Relaxed point defects in CoRuSc (P4122)

Each is one defect in a periodic cell, named by the atoms that it adds and removes. Nearby atoms may have rearranged, and its site needn't be the most stable one. Unless it was free, the lattice is the bulk crystal's, which may come from another functional.

One Co vacancy (Co15Ru16Sc16, net moment 22 μB), relaxed in r2SCAN:
47
Lattice="5.0708 5.0708 -6.983 5.0708 -5.0708 -6.983 -5.0708 -5.0708 -6.983" pbc="T T T"
Co 3.898 -5.056 -19.207
Sc 6.362 -3.765 -18.32
Ru 2.514 -6.354 -17.422
Sc 3.808 -3.823 -16.589
Ru 6.294 -2.531 -15.712
Sc 3.792 -1.29 -14.837
Sc 8.857 -1.252 -14.844
Co 5.071 -3.882 -13.966
Ru 2.528 -3.843 -13.968
Sc 1.282 -6.308 -13.087
Sc 1.285 -1.252 -13.088
Sc 6.349 -1.29 -13.095
Ru -1.178 -7.642 -12.266
Co -1.193 -5.075 -12.221
Co 3.876 -5.067 -12.225
Ru -1.228 -2.521 -12.215
Ru 3.847 -2.531 -12.22
Co 3.872 0.006 -12.227
Sc 6.364 1.244 -11.362
Sc 1.249 -3.774 -11.335
Co 0.006 -6.273 -10.485
Ru 2.546 -6.27 -10.471
Co -0.014 -1.187 -10.476
Ru 2.525 -1.199 -10.478
Co 5.065 -1.202 -10.464
Sc -1.294 -3.827 -9.587
Sc 3.78 -3.765 -9.612
Sc 3.821 1.297 -9.614
Co 1.199 -5.065 -8.722
Ru 6.249 -2.571 -8.683
Ru 1.219 -2.538 -8.72
Co 1.195 0.004 -8.724
Co 6.264 -0.004 -8.728
Ru 6.299 2.55 -8.734
Sc 3.789 -1.237 -7.862
Sc -1.285 -1.295 -7.843
Ru -2.587 -3.854 -6.99
Co 0 -3.879 -6.983
Ru 2.587 -3.854 -6.976
Ru 2.542 1.228 -6.981
Co 5.071 1.23 -6.983
Sc 1.285 -1.295 -6.123
Ru -1.219 -2.538 -5.246
Sc 1.263 1.248 -4.36
Ru 2.557 -1.283 -3.527
Co 0.014 -1.187 -3.49
Co 1.173 0.015 -1.742
